Relaxed crystal structures

LiScBe2Ge2 (P63/mmc), relaxed in r2SCAN:
{"group": "P6_3/mmc", "cell": {"a": 3.911, "c": 13.084}, "sites": [["Sc", "2a", 0, 0, 0], ["Li", "2b", 0, 0, 0.25], ["Ge", "4f", "1/3", "2/3", 0.1291], ["Be", "4f", "1/3", "2/3", 0.6269]]}

NaSrBe2Ge2 (P63/mmc), relaxed in r2SCAN:
{"group": "P6_3/mmc", "cell": {"a": 3.971, "c": 18.247}, "sites": [["Na", "2a", 0, 0, 0], ["Sr", "2b", 0, 0, 0.25], ["Ge", "4f", "1/3", "2/3", 0.1226], ["Be", "4f", "1/3", "2/3", 0.6184]]}

Sc2TiGeC2 (P63/mmc), relaxed in r2SCAN:
{"group": "P6_3/mmc", "cell": {"a": 3.209, "c": 19.139}, "sites": [["Ti", "2a", 0, 0, 0], ["Sc", "4f", "1/3", "2/3", 0.1293], ["Ge", "2b", 0, 0, 0.25], ["C", "4f", "1/3", "2/3", 0.5654]]}

ScTiBe2Ge2 (P63/mmc), relaxed in r2SCAN:
{"group": "P6_3/mmc", "cell": {"a": 3.745, "c": 14.242}, "sites": [["Ti", "2a", 0, 0, 0], ["Sc", "2b", 0, 0, 0.25], ["Ge", "4f", "1/3", "2/3", 0.1184], ["Be", "4f", "1/3", "2/3", 0.6174]]}

Ti2NbGeC2 (P63/mmc), relaxed in r2SCAN:
{"group": "P6_3/mmc", "cell": {"a": 3.13, "c": 17.898}, "sites": [["Nb", "2a", 0, 0, 0], ["Ti", "4f", "1/3", "2/3", 0.1352], ["Ge", "2b", 0, 0, 0.25], ["C", "4f", "1/3", "2/3", 0.575]]}

Ti2MoGeC2 (P63/mmc), relaxed in r2SCAN:
{"group": "P6_3/mmc", "cell": {"a": 3.11, "c": 17.596}, "sites": [["Mo", "2a", 0, 0, 0], ["Ti", "4f", "1/3", "2/3", 0.133], ["Ge", "2b", 0, 0, 0.25], ["C", "4f", "1/3", "2/3", 0.5732]]}

Ti2NbGeC2 (P63/mmc), relaxed in PBEsol:
{"group": "P6_3/mmc", "cell": {"a": 3.102, "c": 17.831}, "sites": [["Nb", "2a", 0, 0, 0], ["Ti", "4f", "1/3", "2/3", 0.1351], ["Ge", "2b", 0, 0, 0.25], ["C", "4f", "1/3", "2/3", 0.5747]]}
